Relaxed structures: R-3m Sb2Te3(0001) on Fm-3m PoO2(111)

3 cells of Sb2Te3(0001) on 4 of PoO2(111), with [1-100] along [10-1]; the film is strained by +3.7% and +3.7% in the plane and −5.3% along its normal. The learned potential PET-MAD placed the film on the substrate, for up to three pairs of terminations. DFT then relaxed up to 6 Å on each side of the interface, with the rest of the substrate held and the rest of the film rigid, and the same atoms of each slab alone.

The strained slab of R-3m Sb2Te3(0001) alone (18 Sb and 27 Te atoms), relaxed in r2SCAN+rVV10:
45
Lattice="7.6918 0 0 -3.8459 6.6613 0 0 0 40.32" pbc="T T F"
Te 4.204 0.033 6.795
Te 0.358 2.25 6.794
Te 4.203 4.467 6.792
Sb 6.773 0.032 8.41
Sb 2.925 2.254 8.413
Sb -0.924 4.477 8.411
Te 1.643 0.033 10.329
Te 5.49 2.252 10.327
Te 1.641 4.476 10.329
Sb 4.209 0.031 12.228
Sb 0.363 2.252 12.228
Sb 4.209 4.472 12.228
Te 6.771 0.032 13.853
Te 2.925 2.252 13.853
Te -0.921 4.473 13.853
Te 1.639 0.029 16.641
Te 5.485 2.249 16.641
Te 1.639 4.47 16.641
Sb 4.205 0.03 18.266
Sb 0.359 2.25 18.266
Sb 4.205 4.471 18.266
Te 6.769 0.03 20.163
Te 2.924 2.251 20.163
Te -0.922 4.471 20.163
Sb 1.645 0.031 22.057
Sb 5.491 2.252 22.057
Sb 1.645 4.472 22.057
Te 4.207 0.032 23.682
Te 0.361 2.252 23.682
Te 4.207 4.473 23.682
Te 6.767 0.029 26.47
Te 2.921 2.249 26.47
Te -0.925 4.47 26.47
Sb 1.641 0.03 28.095
Sb 5.487 2.25 28.095
Sb 1.641 4.471 28.095
Te 4.202 0.028 29.993
Te 0.356 2.248 29.993
Te 4.202 4.469 29.993
Sb 6.77 0.026 31.91
Sb 2.925 2.246 31.91
Sb -0.921 4.467 31.91
Te 1.642 0.026 33.528
Te 5.488 2.247 33.528
Te 1.642 4.467 33.528
